Relaxed structures from a DFT study of the aqueous equilibrium [Fe(CH3N5)(OH)(H2O)4]²⁺ + CH2N5⁻ ⇌ [Fe(CH3N5)2(OH)2(H2O)2]⁺ + H2O; ligand, in any protonation state: 5-aminotetrazolate

They can include metastable forms and fragments. Learned potentials proposed many of the starting structures.

A dissolved species (2 C, 1 Fe, 12 H, 10 N and 4 O atoms, charge +1, sextet), relaxed in B3LYP-D4 in a continuum of water:
29
pbc="F F F"
Fe 0.095 1.066 -0.859
N 2.247 -0.677 1.503
C 1.133 -0.132 1.984
N 0.218 0.565 1.29
N -0.726 0.963 2.171
N -0.458 0.556 3.349
N 0.7 -0.135 3.265
H 2.367 -0.647 0.484
H 2.827 -1.27 2.088
N 0.076 -2.476 -0.961
C -1.103 -1.867 -1.061
N -1.321 -0.541 -1.035
N -2.656 -0.353 -1.138
N -3.266 -1.468 -1.225
N -2.322 -2.436 -1.181
H 0.152 -3.475 -1.123
H 0.903 -1.87 -1.021
O -0.194 1.864 -2.531
O 1.593 -0.074 -1.148
O 1.186 2.828 -0.164
O -1.685 2.182 -0.13
H 2.041 0.027 -2.002
H 1.529 3.365 -0.898
H -1.746 2.019 0.835
H 0.387 1.563 -3.247
H 1.124 -0.563 4.089
H -2.571 -3.424 -1.237
H 1.951 2.648 0.407
H -2.482 1.763 -0.503

A dissolved species (2 C, 1 Fe, 10 H, 10 N and 3 O atoms, charge +1, sextet), relaxed in B3LYP-D4 in a continuum of water:
26
pbc="F F F"
Fe -0.887 -0.33 0.417
N 0.089 -0.994 -2.915
C -0.609 0.107 -2.682
N -1.069 0.536 -1.487
N -1.728 1.702 -1.71
N -1.703 2.007 -2.943
N -1.014 1.033 -3.578
H 0.354 -1.552 -2.094
H 0.434 -1.206 -3.846
N 2.3 -1.284 1.609
C 1.751 -0.192 2.119
N 0.551 0.338 1.795
N 0.389 1.45 2.556
N 1.393 1.631 3.313
N 2.26 0.623 3.068
H 3.232 -1.577 1.885
H 1.786 -1.743 0.846
O 0.227 -1.732 -0.215
O -1.887 1.53 1.029
O -2.348 -1.259 1.068
H -0.148 -2.62 -0.095
H -2.31 -2.225 0.983
H 3.152 0.559 3.562
H -1.321 2.027 1.653
H -2.032 2.105 0.25
H -0.86 1.064 -4.587

A dissolved species (2 C, 1 Fe, 12 H, 10 N and 4 O atoms, charge +1, sextet), relaxed in B3LYP-D4 in a continuum of water:
29
pbc="F F F"
Fe 0.984 0.194 0.468
N 0.726 -3.302 0.217
C -0.418 -2.622 0.17
N -0.555 -1.285 0.245
N -1.875 -1.009 0.131
N -2.547 -2.082 -0.011
N -1.665 -3.11 0.008
H 1.548 -2.764 0.524
H 0.71 -4.315 0.294
N -1.551 2.695 0.89
C -1.312 2.293 -0.354
N -0.349 1.443 -0.746
N -0.452 1.319 -2.085
N -1.402 2.035 -2.543
N -1.96 2.66 -1.482
H -1.014 2.226 1.631
H -2.363 3.266 1.103
O 0.36 1.013 2.047
O 2.251 -1.094 1.06
O 2.436 1.811 0.172
O 1.689 -0.329 -1.576
H -1.973 -4.078 -0.087
H -2.751 3.295 -1.595
H 0.324 0.457 2.841
H 2.344 -1.134 2.025
H 3.192 1.55 -0.38
H 2.821 2.125 1.007
H 1.049 0.024 -2.229
H 1.751 -1.283 -1.745

A dissolved species (2 C, 1 Fe, 10 H, 10 N and 3 O atoms, charge +1, sextet), relaxed in B3LYP-D4 in a continuum of water:
26
pbc="F F F"
Fe 0.743 -0.601 -0.437
N 1.173 2.87 0.028
C 0.533 2.467 -1.058
N 0.266 1.191 -1.414
N -0.402 1.239 -2.595
N -0.556 2.44 -2.979
N 0.016 3.232 -2.045
H 1.444 2.139 0.699
H 1.287 3.858 0.231
N -0.243 -0.899 2.937
C -0.93 -1.576 2.03
N -0.714 -1.591 0.697
N -1.649 -2.411 0.151
N -2.408 -2.892 1.049
N -1.986 -2.394 2.233
H -0.5 -0.932 3.919
H 0.512 -0.295 2.587
O 2.228 -1.553 -0.991
O -0.41 -1.463 -2.113
O 1.468 0.294 1.073
H 0.014 4.249 -2.137
H -2.452 -2.638 3.108
H 2.11 -2.099 -1.784
H -0.767 -0.744 -2.671
H -1.175 -1.963 -1.764
H 2.398 0.072 1.245

A dissolved species (2 C, 1 Fe, 12 H, 10 N and 4 O atoms, charge +1, sextet), relaxed in B3LYP-D4 in a continuum of water:
29
pbc="F F F"
Fe 0.06 0.144 0.028
N -1.465 2.536 -2.074
C -2.24 1.548 -1.642
N -1.86 0.522 -0.859
N -2.956 -0.237 -0.639
N -3.975 0.247 -1.231
N -3.559 1.364 -1.869
H -0.464 2.465 -1.852
H -1.822 3.238 -2.715
N 1.846 -0.216 3.052
C 2.27 -0.94 2.024
N 1.738 -0.96 0.788
N 2.455 -1.844 0.059
N 3.387 -2.361 0.756
N 3.3 -1.815 1.99
H 1.076 0.44 2.864
H 2.348 -0.217 3.934
O -1.096 -1.49 0.998
O -0.153 1.173 1.604
O 0.27 -1.385 -1.602
O 0.95 1.425 -1.045
H -4.205 1.932 -2.42
H 3.949 -2.077 2.733
H -2.002 -1.476 0.628
H -0.756 -2.382 0.82
H 0.121 2.099 1.51
H 1.146 -1.811 -1.507
H 0.26 -0.995 -2.49
H 1.376 1.075 -1.843

A dissolved species (2 C, 1 Fe, 12 H, 10 N and 4 O atoms, charge +1, sextet), relaxed in B3LYP-D4 in a continuum of water:
29
pbc="F F F"
Fe 0.76 -0.088 0.6
N -2.559 -1.282 1.059
C -2.292 0.018 1.328
N -1.088 0.611 1.148
N -1.269 1.914 1.482
N -2.496 2.084 1.839
N -3.179 0.927 1.759
H -3.399 -1.678 1.469
H -1.757 -1.9 0.94
N -0.642 -1.564 -2.264
C -0.087 -0.368 -2.406
N 0.523 0.355 -1.447
N 0.932 1.515 -2.014
N 0.617 1.548 -3.246
N -0.021 0.387 -3.524
H -0.548 -2.022 -1.353
H -1.049 -2.049 -3.058
O 1.454 -0.219 2.613
O 1.34 2.007 0.811
O 2.841 -0.419 0.171
O 0.241 -1.87 0.465
H -0.37 0.184 -4.461
H 0.917 -0.79 3.187
H 1.536 0.629 3.081
H 0.5 2.435 1.108
H 1.529 2.387 -0.068
H 3.45 -0.199 0.897
H 3.205 0.015 -0.619
H 0.914 -2.568 0.503

A dissolved species (2 C, 1 Fe, 12 H, 10 N and 4 O atoms, charge +1, sextet), relaxed in B3LYP-D4 in a continuum of water:
29
pbc="F F F"
Fe 0.333 0.731 -0.64
N 2.596 -1.204 1.316
C 1.596 -0.626 1.971
N 0.681 0.21 1.451
N -0.146 0.566 2.457
N 0.199 0.016 3.553
N 1.289 -0.737 3.283
H 2.625 -1.049 0.299
H 3.204 -1.873 1.777
N -2.595 -0.181 -2.295
C -2.106 -1.07 -1.435
N -1 -0.928 -0.681
N -0.873 -2.047 0.067
N -1.824 -2.859 -0.176
N -2.614 -2.278 -1.111
H -3.367 -0.431 -2.904
H -1.985 0.619 -2.513
O -0.343 1.532 -2.226
O 1.859 -0.229 -1.209
O 1.463 2.534 -0.116
O -1.383 1.813 0.329
H 2.526 0.276 -1.7
H 1.714 3.07 -0.887
H -1.335 2.774 0.201
H 0.209 1.368 -3.007
H 1.753 -1.281 4.011
H -3.447 -2.746 -1.47
H 2.291 2.359 0.361
H -1.318 1.671 1.296

A dissolved species (2 C, 1 Fe, 12 H, 10 N and 4 O atoms, charge +1, sextet), relaxed in B3LYP-D4 in a continuum of water:
29
pbc="F F F"
Fe 0.742 -0.149 -0.499
N 0.158 -2.599 2.057
C 0.142 -1.255 2.437
N 0.531 -0.264 1.619
N 0.354 0.871 2.319
N -0.137 0.576 3.482
N -0.283 -0.757 3.596
H -0.393 -3.178 2.692
H 1.11 -2.975 2.016
N -1.166 1.853 -2.643
C -1.777 1.367 -1.567
N -1.234 0.573 -0.624
N -2.192 0.329 0.303
N -3.274 0.923 -0.01
N -3.049 1.581 -1.172
H -0.254 1.449 -2.874
H -1.703 2.339 -3.356
O 2.709 -0.928 -0.146
O 1.104 0.1 -2.3
O 1.408 1.817 0.034
O -0.025 -2.093 -0.6
H -3.782 2.129 -1.624
H 3.368 -0.729 -0.832
H 3.121 -0.693 0.702
H 1.975 0.399 -2.605
H 1.072 2.532 -0.532
H 1.061 1.982 0.944
H 0.502 -2.708 -1.136
H -0.085 -2.493 0.321

A dissolved species (2 C, 1 Fe, 10 H, 10 N and 3 O atoms, charge +1, sextet), relaxed in B3LYP-D4 in a continuum of water:
26
pbc="F F F"
Fe -1.233 -0.196 0.8
N -0.222 -0.716 -2.47
C -0.228 0.542 -2.039
N -0.626 0.978 -0.829
N -0.491 2.324 -0.814
N -0.044 2.737 -1.932
N 0.131 1.65 -2.719
H 0.199 -0.945 -3.365
H -0.387 -1.456 -1.782
N 2.078 -1.258 0.51
C 1.849 -0.256 1.354
N 0.65 0.273 1.665
N 0.869 1.289 2.533
N 2.114 1.411 2.773
N 2.754 0.459 2.053
H 1.262 -1.776 0.172
H 3.008 -1.657 0.43
O -0.728 -1.872 0.173
O -3.177 -0.071 -0.192
O -2.194 0.079 2.36
H -1.061 -2.688 0.578
H -1.716 -0.003 3.199
H 3.769 0.358 2.089
H -3.873 -0.587 0.248
H -3.194 -0.35 -1.123
H 0.49 1.734 -3.671

A dissolved species (2 C, 1 Fe, 12 H, 10 N and 4 O atoms, charge +1, sextet), relaxed in B3LYP-D4 in a continuum of water:
29
pbc="F F F"
Fe 0.898 0.169 0.533
N 0.661 -3.344 0.454
C -0.464 -2.667 0.232
N -0.598 -1.329 0.196
N -1.895 -1.061 -0.081
N -2.557 -2.141 -0.22
N -1.691 -3.165 -0.032
H 1.449 -2.785 0.807
H 0.626 -4.347 0.609
N -1.644 2.686 0.887
C -1.322 2.324 -0.35
N -0.352 1.464 -0.707
N -0.367 1.39 -2.055
N -1.269 2.143 -2.549
N -1.885 2.743 -1.506
H -1.149 2.208 1.651
H -2.434 3.298 1.06
O 0.15 0.95 2.079
O 2.14 -1.074 1.24
O 2.398 1.758 0.317
O 1.698 -0.315 -1.508
H -1.994 -4.137 -0.091
H -2.653 3.4 -1.649
H 0.477 0.629 2.933
H 3.01 -1.104 0.812
H 3.086 1.541 -0.333
H 2.873 1.947 1.143
H 1.099 0.089 -2.171
H 1.709 -1.267 -1.699

A dissolved species with 12 outer waters (2 C, 1 Fe, 36 H, 10 N and 16 O atoms, charge +1, sextet), relaxed in B3LYP-D4 in a continuum of water:
65
pbc="F F F"
Fe 1.403 -0.295 1.212
N -1.743 -1.933 1.715
C -1.749 -0.609 1.36
N -0.656 0.179 1.373
N -1.089 1.412 1.047
N -2.363 1.366 0.85
N -2.826 0.114 1.033
H -2.581 -2.444 1.443
H -0.87 -2.406 1.458
N -0.353 -1.564 -1.492
C 0.154 -0.347 -1.644
N 1.116 0.23 -0.89
N 1.333 1.455 -1.428
N 0.569 1.659 -2.428
N -0.182 0.554 -2.592
H 0 -2.114 -0.704
H -1.184 -1.851 -2.023
O 1.579 -0.582 3.303
O 1.557 1.868 1.633
O 3.445 -0.35 1.068
O 1.05 -2.09 0.907
H -0.977 0.521 -3.288
H 0.769 -0.988 3.726
H 1.79 0.248 3.809
H 0.653 2.211 1.465
H 2.16 2.423 1.075
H 3.808 -0.992 1.74
H 4.008 0.478 1.122
H 1.682 -2.81 1.129
O 4.962 1.819 1.196
H 5.797 1.694 0.719
H 4.43 2.435 0.641
O -2.813 -1.986 -2.923
H -2.704 -1.204 -3.521
H -3.079 -2.724 -3.491
O 2.845 -4.15 1.535
H 3.364 -4.482 0.785
H 2.467 -4.942 1.951
O 3.072 3.209 -0.176
H 2.879 4.145 -0.333
H 2.512 2.687 -0.806
O -4.552 -0.779 -1.063
H -4.006 -0.514 -0.286
H -3.951 -1.297 -1.641
O -4.392 1.513 -2.654
H -4.529 0.722 -2.078
H -4.097 2.215 -2.029
O -3.594 3.338 -0.705
H -2.88 3.935 -0.976
H -3.164 2.688 -0.09
O -0.64 -1.633 4.367
H -1.173 -1.868 3.573
H -0.494 -2.471 4.832
O 3.976 -2.092 3.039
H 3.16 -1.703 3.416
H 3.659 -2.906 2.588
O -2.398 0.423 -4.13
H -3.123 0.916 -3.66
H -2.451 0.656 -5.087
O 2.129 1.837 4.346
H 2.012 2.109 3.41
H 3.071 1.969 4.535
O -2.547 1.054 -6.811
H -2.33 0.299 -7.38
H -1.919 1.745 -7.074

A dissolved species with 12 outer waters (2 C, 1 Fe, 36 H, 10 N and 16 O atoms, charge +1, sextet), relaxed in B3LYP-D4 in a continuum of water:
65
pbc="F F F"
Fe 0.285 0.36 -0.489
N 3.172 -0.535 1.399
C 1.988 -0.837 1.97
N 0.777 -0.459 1.533
N -0.113 -0.917 2.441
N 0.479 -1.535 3.392
N 1.796 -1.503 3.124
H 3.088 -0.308 0.391
H 3.974 -1.09 1.687
N 1.711 -2.517 -1.935
C 0.483 -2.665 -1.44
N -0.281 -1.702 -0.889
N -1.452 -2.286 -0.55
N -1.449 -3.525 -0.859
N -0.253 -3.795 -1.418
H 2.25 -3.335 -2.2
H 2.166 -1.613 -1.736
O -0.355 1.088 -2.156
O 2.089 0.059 -1.045
O 0.803 2.282 0.362
O -1.643 0.767 0.217
H 2.361 0.684 -1.749
H 1.042 2.937 -0.343
H -1.997 0.537 1.099
H 0.382 1.282 -2.764
H 2.503 -1.944 3.766
H -0.009 -4.757 -1.756
H 1.568 2.288 0.998
H -2.428 0.787 -0.392
O -2.303 -0.249 -3.385
H -2.146 -1.198 -3.265
H -1.519 0.201 -2.958
O 1.198 4.051 -1.68
H 0.219 4.075 -1.844
H 1.475 4.965 -1.516
O -3.828 0.663 -1.343
H -3.402 0.323 -2.174
H -4.247 1.504 -1.578
O -2.849 -0.135 2.611
H -1.953 -0.534 2.675
H -3.346 -0.696 1.966
O -3.446 2.572 2.446
H -3.227 1.619 2.571
H -3.541 2.929 3.342
O 3.591 -2.661 4.834
H 4.109 -3.377 4.433
H 4.255 -2.041 5.179
O -1.474 3.569 -1.874
H -1.64 3.675 -0.91
H -1.169 2.631 -1.97
O -1.498 3.883 0.938
H -0.718 3.292 0.926
H -2.173 3.404 1.472
O 2.951 2.356 2.006
H 3.268 1.432 1.953
H 2.723 2.489 2.939
O -3.991 -1.495 0.503
H -3.104 -1.768 0.172
H -4.204 -0.737 -0.077
O 0.32 -6.34 -2.281
H 1.093 -6.74 -1.851
H 0.509 -6.401 -3.232
O 2.265 1.971 -3.12
H 2.013 2.828 -2.706
H 2.852 2.189 -3.858
